Relaxed structures: R3m BaTiO3(11-20) on I4/mmm Ba2ZrO4(001)

3 cells of BaTiO3(11-20) on 4 of Ba2ZrO4(001), with [1-102] along [1-10]; the film is strained by +4.4% and −1.5% in the plane and +0.7% along its normal. The learned potential PET-MAD placed the film on the substrate, for up to three pairs of terminations. DFT then relaxed up to 6 Å on each side of the interface, with the rest of the substrate held and the rest of the film rigid, and the same atoms of each slab alone.

The interface (45 Ba, 111 O, 21 Ti and 12 Zr atoms), relaxed in r2SCAN+rVV10:
189
Lattice="4.1816 4.1816 0 -8.3632 8.3632 0 0 0 53.76" pbc="T T F"
O -0.012 4.186 7.388
O 4.17 4.186 7.388
O -4.193 8.367 7.388
O -0.012 8.367 7.388
Ba -2.087 2.093 7.506
Ba 2.094 2.093 7.506
Ba -6.269 6.275 7.506
Ba -2.087 6.275 7.506
Zr -0.003 0.002 9.452
O -0.007 2.093 9.458
Zr -4.185 4.184 9.452
O -2.095 4.179 9.456
Zr -0.003 4.184 9.452
O 2.086 4.179 9.456
O -4.188 6.275 9.458
O -0.007 6.275 9.458
O -6.277 8.36 9.456
Zr -4.185 8.366 9.452
O -2.095 8.36 9.456
O -4.188 10.457 9.458
Ba 2.088 2.091 11.461
Ba -2.094 6.273 11.461
Ba 2.088 6.273 11.461
Ba -2.094 10.454 11.461
O -0.005 0.008 11.602
O -4.187 4.19 11.602
O -0.005 4.19 11.602
O -4.187 8.371 11.602
O -2.091 2.091 14.065
O 2.091 2.091 14.065
O -6.272 6.272 14.065
O -2.091 6.272 14.065
Ba 0 0 14.201
Ba -4.182 4.182 14.201
Ba 0 4.182 14.201
Ba -4.182 8.363 14.201
Zr -2.091 2.091 16.184
O 0 2.091 16.184
Zr 2.091 2.091 16.184
O -2.091 4.182 16.184
O 2.091 4.182 16.184
Zr -6.272 6.272 16.184
O -4.182 6.272 16.184
Zr -2.091 6.272 16.184
O 0 6.272 16.184
O -6.272 8.363 16.184
O -2.091 8.363 16.184
O -4.182 10.454 16.184
Ba 0 0 18.166
Ba -4.182 4.182 18.166
Ba 0 4.182 18.166
Ba -4.182 8.363 18.166
O -2.091 2.091 18.303
O 2.091 2.091 18.303
O -6.272 6.272 18.303
O -2.091 6.272 18.303
O -4.06 4.294 20.744
O -0.069 4.044 20.799
O -4.312 8.29 20.804
O -8.262 8.453 20.82
Ba -2.03 2.093 20.915
Ba -2.116 6.245 20.872
Ba -6.266 6.329 20.917
Ba -6.3 10.418 20.922
O 0 6.272 22.691
O -2.082 8.354 22.691
O 2.079 4.173 22.792
O -4.176 10.435 22.802
Zr 0.032 4.205 22.904
Zr -4.151 8.387 22.912
Zr -0.001 8.354 22.85
O -2.081 4.159 22.972
O -4.196 6.274 22.974
Zr -4.207 12.512 22.993
O 0.007 2.097 23.116
O -6.258 8.364 23.122
Ba -2.049 6.303 24.67
Ba 2.036 2.041 24.881
Ba -2.107 2.195 24.923
Ba -6.159 6.243 24.923
O -0.184 8.165 24.927
O 3.876 3.888 24.975
O 0.098 4.555 25.037
O -3.789 8.449 25.039
O -0.092 2.313 26.984
O -6.023 8.226 26.982
O -2.805 5.523 27.061
Ba -0.385 4.932 27.76
Ba -3.396 7.941 27.772
O -2.68 2.822 27.996
O -5.504 5.644 28.002
Ti -3.8 4.525 28.106
Ti -1.016 1.645 28.302
Ti -6.679 7.304 28.306
Ba -6.068 10.618 28.331
O -4.185 12.505 28.388
O -1.044 7.279 29.423
O 1.753 4.601 29.538
O -3.721 10.078 29.54
O -3.114 5.208 29.628
O -5.796 8.106 29.649
O -0.215 2.522 29.651
Ti -1.841 6.5 30.853
Ba -2.633 2.949 30.999
Ti 0.914 3.763 30.978
O -0.604 4.925 30.983
Ba -5.377 5.697 31.001
O -3.391 7.713 30.98
Ti -4.574 9.257 30.981
O -6.126 10.543 30.969
Ba -8.178 8.515 31.093
O -0.957 7.36 32.261
O 1.836 4.601 32.35
O -3.712 10.153 32.352
O -0.251 2.489 32.472
O -3.064 5.25 32.471
O -5.827 8.065 32.472
Ti -1.153 1.635 33.833
O -2.665 2.837 33.833
Ti -3.941 4.423 33.833
Ba -0.512 5.04 33.833
O -5.453 5.624 33.833
Ti -6.728 7.211 33.833
Ba -3.3 7.828 33.833
O -8.241 8.412 33.833
Ba -6.088 10.616 33.833
O -0.263 2.485 35.216
O -3.051 5.273 35.216
O -5.839 8.06 35.216
O 1.831 4.574 35.297
O -0.957 7.361 35.297
O -3.745 10.149 35.297
Ba -2.603 2.95 36.678
Ti 0.938 3.726 36.678
O -0.575 4.927 36.678
Ba -5.391 5.737 36.678
Ti -1.85 6.514 36.678
O -3.362 7.715 36.678
Ba -8.178 8.525 36.678
Ti -4.638 9.302 36.678
O -6.15 10.503 36.678
O -0.26 2.483 38.142
O 1.827 4.576 38.061
O -3.048 5.27 38.142
O -0.96 7.363 38.061
O -5.835 8.058 38.142
O -3.748 10.151 38.061
Ti -1.153 1.635 39.523
O -2.665 2.837 39.523
Ti -3.941 4.423 39.523
Ba -0.512 5.04 39.523
O -5.453 5.624 39.523
Ti -6.728 7.211 39.523
Ba -3.3 7.828 39.523
O -8.241 8.412 39.523
Ba -6.088 10.616 39.523
O -0.263 2.485 40.906
O -3.051 5.273 40.906
O -5.839 8.06 40.906
O 1.831 4.574 40.987
O -0.957 7.361 40.987
O -3.745 10.149 40.987
Ba -2.608 2.939 42.342
Ba -5.396 5.727 42.342
Ba -8.183 8.515 42.342
Ti 0.948 3.73 42.391
O -0.58 4.943 42.386
Ti -1.84 6.518 42.391
O -3.367 7.731 42.386
Ti -4.628 9.306 42.391
O -6.155 10.519 42.386
O -0.236 2.51 43.727
O -3.023 5.297 43.727
O -5.811 8.085 43.727
O 1.793 4.544 43.808
O -0.995 7.332 43.808
O -3.782 10.12 43.808
Ti -0.998 1.759 45.183
Ti -3.786 4.547 45.183
Ti -6.573 7.335 45.183
O -2.724 2.813 45.259
Ba -0.484 5.061 45.262
O -5.511 5.601 45.259
Ba -3.272 7.849 45.262
O -8.299 8.389 45.259
Ba -6.059 10.637 45.262
O -0.102 2.653 46.358
O -2.89 5.441 46.358
O -5.678 8.228 46.358

The strained slab of R3m BaTiO3(11-20) alone (21 Ba, 63 O and 21 Ti atoms), relaxed in r2SCAN+rVV10:
105
Lattice="4.1816 4.1816 0 -8.3632 8.3632 0 0 0 33.6" pbc="T T F"
O -0.086 2.656 7.127
O -2.873 5.444 7.127
O -5.661 8.232 7.127
Ba -0.459 5.072 8.214
O -5.479 5.626 8.25
Ba -3.247 7.86 8.214
Ba -6.035 10.647 8.213
Ti -0.972 1.769 8.313
O -2.691 2.839 8.25
Ti -3.76 4.557 8.313
Ti -6.548 7.344 8.313
O -8.266 8.415 8.25
O 1.821 4.562 9.652
O -0.966 7.349 9.653
O -3.754 10.137 9.652
O -0.205 2.533 9.763
O -2.993 5.321 9.763
O -5.78 8.109 9.763
Ba -2.574 2.961 11.135
Ti 0.988 3.747 11.08
O -0.551 4.968 11.086
Ba -5.361 5.749 11.135
Ti -1.8 6.535 11.081
O -3.339 7.756 11.086
Ba -8.149 8.537 11.135
Ti -4.588 9.323 11.08
O -6.127 10.543 11.086
O 1.876 4.61 12.461
O -0.912 7.398 12.461
O -3.7 10.186 12.461
O -0.226 2.507 12.591
O -3.014 5.295 12.591
O -5.802 8.083 12.591
Ti -1.123 1.66 13.955
O -2.635 2.861 13.954
Ti -3.91 4.448 13.955
Ba -0.482 5.065 13.955
O -5.423 5.649 13.954
Ti -6.698 7.235 13.955
Ba -3.27 7.852 13.955
O -8.211 8.436 13.954
Ba -6.057 10.64 13.955
O -0.233 2.509 15.338
O -3.021 5.297 15.338
O -5.809 8.085 15.338
O 1.861 4.598 15.419
O -0.927 7.386 15.419
O -3.714 10.173 15.419
Ba -2.573 2.974 16.8
Ti 0.968 3.751 16.8
O -0.544 4.952 16.8
Ba -5.361 5.761 16.8
Ti -1.82 6.538 16.8
O -3.332 7.739 16.8
Ba -8.148 8.549 16.8
Ti -4.607 9.326 16.8
O -6.12 10.527 16.8
O 1.858 4.6 18.183
O -0.93 7.388 18.183
O -3.718 10.175 18.183
O -0.23 2.507 18.264
O -3.018 5.295 18.264
O -5.805 8.082 18.264
Ti -1.123 1.66 19.645
O -2.635 2.861 19.645
Ti -3.91 4.448 19.645
Ba -0.482 5.065 19.645
O -5.423 5.649 19.645
Ti -6.698 7.235 19.645
Ba -3.27 7.852 19.645
O -8.211 8.436 19.645
Ba -6.057 10.64 19.645
O -0.233 2.509 21.028
O -3.021 5.297 21.028
O -5.809 8.085 21.028
O 1.861 4.598 21.109
O -0.927 7.386 21.109
O -3.714 10.173 21.109
Ba -2.578 2.964 22.464
Ti 0.978 3.755 22.513
O -0.549 4.967 22.507
Ba -5.365 5.751 22.464
Ti -1.81 6.542 22.513
O -3.337 7.755 22.507
Ba -8.153 8.539 22.464
Ti -4.598 9.33 22.513
O -6.125 10.543 22.507
O -0.205 2.534 23.849
O -2.993 5.322 23.849
O -5.781 8.109 23.849
O 1.823 4.569 23.93
O -0.965 7.356 23.93
O -3.752 10.144 23.93
Ti -0.968 1.784 25.305
Ti -3.755 4.571 25.305
Ti -6.543 7.359 25.305
O -2.693 2.837 25.381
Ba -0.454 5.086 25.384
O -5.481 5.625 25.381
Ba -3.241 7.873 25.384
O -8.269 8.413 25.381
Ba -6.029 10.661 25.384
O -0.072 2.677 26.48
O -2.86 5.465 26.48
O -5.648 8.253 26.48
